Relaxed structures: P-31m Ta2N(10-10) on Pbcn Mo2C(010)

1 cell of Ta2N(10-10) on 1 of Mo2C(010), with [0001] along [100]; the film is strained by −1.4% and −4.1% in the plane and +2.7% along its normal. The learned potential PET-MAD placed the film on the substrate, for up to three pairs of terminations. DFT then relaxed up to 6 Å on each side of the interface, with the rest of the substrate held and the rest of the film rigid, and the same atoms of each slab alone.

The interface (8 C, 16 Mo, 9 N and 18 Ta atoms), relaxed in r2SCAN+rVV10:
51
Lattice="4.7209 0 0 0 5.2073 0 0 0 38.4" pbc="T T F"
C 2.359 3.9 6.861
Mo 3.609 0.239 7.194
Mo 1.107 2.352 7.196
C 2.36 1.297 8.391
Mo 3.623 3.008 8.408
Mo 1.098 4.793 8.407
Mo 3.509 0.425 9.984
Mo 1.21 2.175 9.983
C 0 3.903 9.992
Mo 3.513 3.016 11.449
C 0 1.301 11.451
Mo 1.206 4.793 11.452
Mo 3.569 0.412 12.995
Mo 1.15 2.191 12.996
C 2.36 3.905 12.989
C 2.36 1.302 14.467
Mo 3.561 3.027 14.472
Mo 1.159 4.783 14.472
Mo 3.519 0.434 16.005
Mo 1.2 2.169 16.006
C 4.72 3.905 16.007
C 4.72 1.302 17.483
Mo 3.524 3.026 17.48
Mo 1.194 4.785 17.48
Ta 3.499 0.432 19.023
Ta 1.22 2.172 19.024
N 2.36 3.905 19.035
N 4.72 1.302 20.542
Ta 3.564 3.045 20.575
Ta 1.154 4.766 20.574
Ta 3.556 0.439 22.116
Ta 1.163 2.166 22.115
N 2.36 3.906 22.138
N 2.359 1.302 23.666
Ta 3.555 3.045 23.697
Ta 1.163 4.766 23.695
Ta 3.553 0.449 25.242
Ta 1.164 2.153 25.242
N 0.002 3.905 25.24
N 2.36 1.302 26.816
Ta 3.558 3.043 26.813
Ta 1.161 4.764 26.813
Ta 3.564 0.444 28.357
Ta 1.153 2.155 28.356
N 2.36 3.905 28.371
Ta 3.545 3.017 29.938
Ta 1.173 4.789 29.937
N 4.72 1.299 29.988
Ta 3.379 0.391 31.372
Ta 1.338 2.212 31.37
N 2.359 3.905 31.538

The strained slab of P-31m Ta2N(10-10) alone (9 N and 18 Ta atoms), relaxed in r2SCAN+rVV10:
27
Lattice="4.7209 0 0 0 5.2073 0 0 0 25.6" pbc="T T F"
N 2.359 3.914 6.52
Ta 3.406 0.384 6.699
Ta 1.312 2.237 6.699
N 4.719 1.311 8.077
Ta 3.543 3.044 8.099
Ta 1.175 4.785 8.099
Ta 3.561 0.452 9.674
Ta 1.157 2.169 9.673
N 2.359 3.914 9.7
N 2.359 1.311 11.234
Ta 3.557 3.056 11.243
Ta 1.161 4.772 11.242
Ta 3.553 0.458 12.8
Ta 1.163 2.162 12.8
N 0.002 3.913 12.798
N 2.36 1.311 14.375
Ta 3.558 3.052 14.371
Ta 1.161 4.773 14.371
Ta 3.564 0.453 15.915
Ta 1.153 2.164 15.914
N 2.36 3.913 15.929
N 4.72 1.308 17.547
Ta 3.545 3.026 17.497
Ta 1.173 4.798 17.495
Ta 3.378 0.399 18.931
Ta 1.338 2.22 18.928
N 2.359 3.914 19.097

The interface (8 C, 16 Mo, 9 N and 18 Ta atoms), relaxed in r2SCAN+rVV10:
51
Lattice="4.7209 0 0 0 5.2073 0 0 0 38.4" pbc="T T F"
C 2.359 1.304 6.873
Mo 3.339 3.021 7.095
Mo 1.391 4.79 7.096
C 0.002 3.905 8.403
Mo 3.511 0.409 8.467
Mo 1.208 2.192 8.468
C 4.72 1.301 9.949
Mo 3.523 3.012 9.921
Mo 1.195 4.797 9.924
Mo 3.566 0.409 11.466
Mo 1.155 2.193 11.467
C 2.361 3.904 11.459
C 2.361 1.301 12.942
Mo 3.565 3.02 12.94
Mo 1.156 4.79 12.94
Mo 3.512 0.426 14.492
Mo 1.209 2.175 14.492
C 0 3.904 14.47
C 0 1.301 15.96
Mo 3.537 3.035 15.967
Mo 1.183 4.773 15.967
Mo 3.533 0.427 17.485
Mo 1.187 2.175 17.485
C 2.36 3.904 17.472
N 0 1.301 19.017
Ta 3.589 3.048 18.996
Ta 1.131 4.762 18.995
N 2.36 3.905 20.52
Ta 3.517 0.438 20.556
Ta 1.203 2.164 20.557
N 0 1.301 22.124
Ta 3.524 3.041 22.091
Ta 1.196 4.769 22.092
N 4.72 3.905 23.646
Ta 3.523 0.438 23.677
Ta 1.196 2.164 23.678
N 2.363 1.301 25.223
Ta 3.525 3.053 25.224
Ta 1.193 4.757 25.224
Ta 3.522 0.442 26.795
Ta 1.198 2.163 26.795
N 0 3.904 26.799
Ta 3.514 3.051 28.338
Ta 1.204 4.762 28.339
N 0 1.302 28.353
Ta 3.534 0.417 29.919
Ta 1.185 2.189 29.921
N 2.36 3.907 29.971
Ta 3.699 2.994 31.352
Ta 1.019 4.816 31.355
N 4.72 1.301 31.521
